Relaxed point defects in YZr5N8 (I-4)

Each is one defect in a periodic cell, named by the atoms that it adds and removes. Nearby atoms may have rearranged, and its site needn't be the most stable one. Unless it was free, the lattice is the bulk crystal's, which may come from another functional.

One N vacancy (N31Y4Zr20), relaxed in r2SCAN:
55
Lattice="-6.8337 6.8337 0 6.8337 6.8337 0 0 -6.8337 -6.8353" pbc="T T T"
N -0.473 -4.59 -6.468
N 0.506 -2.254 -6.485
N -0.441 2.213 -6.397
N 0.499 4.602 -6.427
Zr -1.665 -2.591 -5.994
Zr -5.109 2.546 -5.989
Zr 1.697 2.571 -5.994
Zr -1.658 4.265 -5.982
N -2.941 2.136 -5.579
N 3.915 2.17 -5.575
N 2.963 4.684 -5.549
N 2.994 -2.065 -5.407
Zr 3.464 0.071 -5.218
Zr -3.384 0.024 -5.112
N -1.242 -0.468 -4.689
N 1.335 0.394 -4.683
N -1.232 6.38 -4.713
N 1.302 7.277 -4.699
Zr 0.759 -1.719 -4.373
Zr -0.844 1.73 -4.283
Zr 0.896 5.086 -4.307
Zr -0.746 8.524 -4.307
N -5.636 2.927 -3.875
N 1.21 2.915 -3.83
N -1.177 3.908 -3.815
N 5.67 3.905 -3.839
Y 3.459 3.348 -3.411
Y -3.429 3.364 -3.402
N 3.784 0.848 -3.014
N -2.929 1.195 -3.041
N 2.994 5.603 -2.988
Zr 1.656 0.883 -2.582
Zr -1.533 5.93 -2.578
Zr 5.072 5.953 -2.576
Zr 1.753 7.638 -2.556
N 0.898 -1.29 -2.248
N 0.488 5.585 -2.154
N -0.424 8.126 -2.174
N -0.46 1.264 -2.135
Zr 0.071 10.235 -1.761
Zr 0.036 3.39 -1.705
N -2.187 3.948 -1.352
N 2.173 2.964 -1.289
N 4.738 3.836 -1.283
N 2.189 9.794 -1.275
Zr -2.547 1.698 -0.875
Zr -2.59 8.471 -0.851
Zr 2.612 5.115 -0.842
Zr -4.175 5.136 -0.72
N 4.64 6.34 -0.454
N -2.194 6.319 -0.412
N -4.566 7.328 -0.396
N 2.274 7.302 -0.425
Y -6.794 6.827 -0.013
Y 0.03 6.849 -0.007
